Relaxed structures from a DFT study of MoO2Cl2 adsorbed on a free sheet of graphene

They can include metastable forms and reference structures, such as a clean host or a free molecule. Learned potentials proposed many of the starting structures, and made any amorphous part.

A slab (C50Cl2MoO2), relaxed in r2SCAN+rVV10 with the first atom held:
55
Lattice="12.2736 0 0 -6.1368 10.6293 0 0 0 21" pbc="T T F"
C 0 0 5.001
C 2.455 0 4.994
C 4.909 0 4.978
C 7.364 0 4.966
C 9.819 -0.001 4.988
C 0 1.417 4.992
C 2.455 1.417 4.991
C 4.91 1.417 4.977
C 7.364 1.417 4.964
C 9.819 1.417 4.986
C -1.227 2.126 4.986
C 1.227 2.126 4.99
C 3.682 2.126 4.984
C 6.137 2.126 4.97
C 8.591 2.126 4.971
C -1.228 3.543 4.977
C 1.227 3.543 4.986
C 3.682 3.543 4.983
C 6.137 3.543 4.975
C 8.592 3.543 4.97
C -2.455 4.251 4.972
C 0 4.251 4.981
C 2.455 4.251 4.985
C 4.91 4.251 4.981
C 7.365 4.251 4.974
C -2.455 5.668 4.978
C 0 5.669 4.98
C 2.455 5.669 4.984
C 4.91 5.669 4.985
C 7.364 5.669 4.981
C -3.682 6.377 4.982
C -1.228 6.377 4.98
C 1.227 6.377 4.982
C 3.682 6.377 4.986
C 6.137 6.377 4.987
C -3.682 7.794 4.989
C -1.227 7.794 4.981
C 1.227 7.794 4.98
C 3.682 7.795 4.988
C 6.137 7.794 4.994
C -4.91 8.503 4.996
C -2.455 8.503 4.986
C 0 8.503 4.978
C 2.455 8.503 4.982
C 4.909 8.503 4.994
C -4.91 9.921 5
C -2.455 9.92 4.987
C 0 9.92 4.972
C 2.454 9.92 4.977
C 4.91 9.92 4.996
O 9.814 3.173 7.98
Cl 7.895 0.588 8.348
Cl 11.624 0.515 8.367
Mo 9.781 1.724 8.827
O 9.78 2.114 10.457

A slab (C50Cl2MoO2), relaxed in r2SCAN+rVV10 with the first atom held:
55
Lattice="12.2736 0 0 -6.1368 10.6293 0 0 0 21" pbc="T T F"
C 0 0 5.001
C 2.455 0 5.004
C 4.909 0 5.002
C 7.364 0 5.001
C 9.819 0 5
C 0 1.417 4.995
C 2.455 1.417 5.002
C 4.91 1.417 4.997
C 7.364 1.417 4.994
C 9.819 1.417 4.991
C -1.227 2.126 4.987
C 1.227 2.126 5
C 3.682 2.126 5
C 6.137 2.126 4.988
C 8.592 2.125 4.993
C -1.227 3.543 4.987
C 1.227 3.543 5
C 3.682 3.543 4.999
C 6.137 3.543 4.985
C 8.592 3.543 4.994
C -2.454 4.253 4.99
C 0 4.252 4.995
C 2.455 4.252 5.002
C 4.91 4.252 4.994
C 7.363 4.253 4.989
C -2.455 5.669 4.991
C 0 5.669 5
C 2.455 5.669 5.005
C 4.91 5.669 5
C 7.365 5.669 4.992
C -3.682 6.378 4.992
C -1.228 6.378 4.998
C 1.227 6.378 5.005
C 3.682 6.378 5.005
C 6.137 6.378 4.998
C -3.682 7.794 5
C -1.227 7.795 5.003
C 1.227 7.795 5.007
C 3.682 7.795 5.007
C 6.137 7.795 5.003
C -4.909 8.503 5.003
C -2.455 8.503 5.003
C 0 8.503 5.006
C 2.455 8.503 5.008
C 4.91 8.503 5.005
C -4.909 9.92 5.004
C -2.455 9.92 5.004
C 0 9.921 5.004
C 2.455 9.921 5.004
C 4.91 9.921 5.002
O 8.707 5.321 7.998
Cl 10.359 2.558 8.358
Cl 6.641 2.856 8.369
Mo 8.595 3.872 8.839
O 8.63 4.253 10.471

A slab (C50Cl2MoO2), relaxed in r2SCAN+rVV10 with the first atom held:
55
Lattice="12.2736 0 0 -6.1368 10.6293 0 0 0 21" pbc="T T F"
C 0 0 5.001
C 2.455 0 5.019
C 4.91 0 5.026
C 7.364 0 5.015
C 9.819 0 5.008
C 0 1.417 5.002
C 2.455 1.417 5.019
C 4.91 1.417 5.026
C 7.364 1.417 5.017
C 9.819 1.418 5.009
C -1.227 2.126 5.008
C 1.227 2.126 5.013
C 3.682 2.126 5.026
C 6.137 2.126 5.025
C 8.591 2.126 5.016
C -1.227 3.543 5.019
C 1.227 3.543 5.021
C 3.682 3.543 5.027
C 6.137 3.543 5.029
C 8.591 3.543 5.024
C -2.455 4.252 5.026
C 0 4.252 5.023
C 2.455 4.252 5.026
C 4.91 4.252 5.029
C 7.364 4.252 5.029
C -2.455 5.669 5.03
C 0 5.669 5.027
C 2.455 5.669 5.026
C 4.909 5.669 5.027
C 7.364 5.669 5.03
C -3.682 6.378 5.031
C -1.227 6.378 5.03
C 1.227 6.378 5.025
C 3.682 6.378 5.023
C 6.137 6.378 5.027
C -3.682 7.795 5.028
C -1.227 7.795 5.029
C 1.228 7.795 5.021
C 3.682 7.795 5.013
C 6.136 7.795 5.02
C -4.91 8.504 5.021
C -2.455 8.504 5.028
C 0 8.504 5.025
C 2.455 8.504 5.012
C 4.909 8.503 5.012
C -4.909 9.921 5.013
C -2.455 9.921 5.026
C 0 9.921 5.022
C 2.454 9.92 5.01
C 4.91 9.92 5.005
O 8.478 0.781 8.002
O 3.534 8.976 8.01
Cl 11.708 0.851 8.365
Mo 3.568 10.504 8.707
Cl 3.177 10.323 10.917

A slab (C50Cl2MoO2), relaxed in r2SCAN+rVV10 with the first atom held:
55
Lattice="12.2736 0 0 -6.1368 10.6293 0 0 0 21" pbc="T T F"
C 0 0 5.001
C 2.455 0 4.997
C 4.91 0 4.992
C 7.364 0 5.006
C 9.819 0 5.01
C 0 1.417 5.002
C 2.455 1.418 4.996
C 4.91 1.417 4.99
C 7.364 1.417 5.005
C 9.819 1.417 5.01
C -1.227 2.125 5.008
C 1.227 2.126 5.001
C 3.682 2.126 4.993
C 6.137 2.126 5
C 8.592 2.126 5.009
C -1.227 3.543 5.01
C 1.227 3.543 5.007
C 3.682 3.543 5.002
C 6.137 3.543 5.004
C 8.592 3.543 5.009
C -2.455 4.252 5.01
C 0 4.252 5.01
C 2.455 4.251 5.007
C 4.91 4.252 5.005
C 7.364 4.252 5.008
C -2.455 5.669 5.008
C 0 5.669 5.011
C 2.455 5.669 5.011
C 4.91 5.669 5.008
C 7.364 5.669 5.007
C -3.682 6.378 5.005
C -1.227 6.377 5.009
C 1.227 6.377 5.012
C 3.682 6.378 5.01
C 6.137 6.378 5.007
C -3.682 7.795 4.997
C -1.228 7.795 5.005
C 1.227 7.795 5.011
C 3.682 7.795 5.011
C 6.137 7.795 5.004
C -4.909 8.503 4.997
C -2.455 8.503 4.998
C 0 8.503 5.007
C 2.455 8.503 5.011
C 4.91 8.504 5.008
C -4.91 9.92 4.997
C -2.454 9.92 4.994
C 0 9.92 5.001
C 2.455 9.921 5.01
C 4.91 9.921 5.007
O 0.991 0.687 7.996
O -3.814 8.955 7.994
Cl 4.208 0.943 8.353
Mo -3.869 10.479 8.697
Cl -4.248 10.266 10.907
